Relaxed crystal structures

CsCuCl3 (P21/c), relaxed in r2SCAN+rVV10:
{"group": "P2_1/c", "cell": {"a": 4.126, "b": 14.846, "c": 9.091, "beta": 95.55}, "sites": [["Cs", "4e", 0.7927, 0.169, 0.5548], ["Cu", "4e", 0.233, 0.0465, 0.1485], ["Cl", "4e", 0.2706, 0.1853, 0.2472], ["Cl", "4e", 0.6576, 0.9947, 0.3033], ["Cl", "4e", 0.8333, 0.0921, 0.9643]]}

Cu2PdCl6 (C2/m), relaxed in r2SCAN+rVV10:
{"group": "C2/m", "cell": {"a": 21.339, "b": 3.318, "c": 6.628, "beta": 121.86}, "sites": [["Pd", "2a", 0, 0, 0], ["Cu", "4i", 0.6676, 0, 0.9749], ["Cl", "4i", 0.5835, 0, 0.2251], ["Cl", "4i", 0.2401, 0, 0.2288], ["Cl", "4i", 0.0949, 0, 0.7284]]}

SrCu2Cl6 (P-1), relaxed in r2SCAN+rVV10:
{"group": "P-1", "cell": {"a": 4.102, "b": 9.717, "c": 5.765, "alpha": 90.4, "beta": 83.59, "gamma": 81.42}, "sites": [["Sr", "1e", 0.5, 0.5, 0], ["Cu", "2i", 0.1343, 0.1531, 0.9963], ["Cl", "2i", 0.0132, 0.3501, 0.2434], ["Cl", "2i", 0.4938, 0.25, 0.7462], ["Cl", "2i", 0.7706, 0.0456, 0.2277]]}

BaCu2Cl6 (P21), relaxed in r2SCAN+rVV10:
{"group": "P2_1", "cell": {"a": 4.257, "b": 13.467, "c": 8.379, "beta": 99.83}, "sites": [["Ba", "2a", 0.7933, 0.17, 0.316], ["Cu", "2a", 0.2135, 0.0521, 0.9215], ["Cu", "2a", 0.7221, 0.9512, 0.6024], ["Cl", "2a", 0.2197, 0.2013, 0.0437], ["Cl", "2a", 0.6522, 0.7967, 0.4996], ["Cl", "2a", 0.6777, 0.9979, 0.0655], ["Cl", "2a", 0.3159, 0.0101, 0.4134], ["Cl", "2a", 0.8218, 0.1059, 0.7074], ["Cl", "2a", 0.1621, 0.9034, 0.7833]]}

PbCu2Cl6 (P21), relaxed in r2SCAN+rVV10:
{"group": "P2_1", "cell": {"a": 3.962, "b": 13.065, "c": 8.575, "beta": 98.38}, "sites": [["Pb", "2a", 0.7667, 0.17, 0.3081], ["Cu", "2a", 0.2158, 0.0563, 0.9341], ["Cu", "2a", 0.7293, 0.9571, 0.6163], ["Cl", "2a", 0.2229, 0.2098, 0.0592], ["Cl", "2a", 0.6727, 0.799, 0.51], ["Cl", "2a", 0.6885, 0.9978, 0.0889], ["Cl", "2a", 0.3107, 0.0192, 0.4258], ["Cl", "2a", 0.8107, 0.114, 0.731], ["Cl", "2a", 0.1961, 0.9073, 0.7903]]}

PbCu2Br6 (P21), relaxed in r2SCAN+rVV10:
{"group": "P2_1", "cell": {"a": 4.098, "b": 13.716, "c": 9.162, "beta": 98.15}, "sites": [["Pb", "2a", 0.7585, 0.17, 0.3016], ["Cu", "2a", 0.2121, 0.0575, 0.9348], ["Cu", "2a", 0.7197, 0.9582, 0.6164], ["Br", "2a", 0.2221, 0.2143, 0.0545], ["Br", "2a", 0.6784, 0.7971, 0.5102], ["Br", "2a", 0.6954, 0.9952, 0.0895], ["Br", "2a", 0.3041, 0.0193, 0.4197], ["Br", "2a", 0.8024, 0.1175, 0.731], ["Br", "2a", 0.2003, 0.9085, 0.788]]}
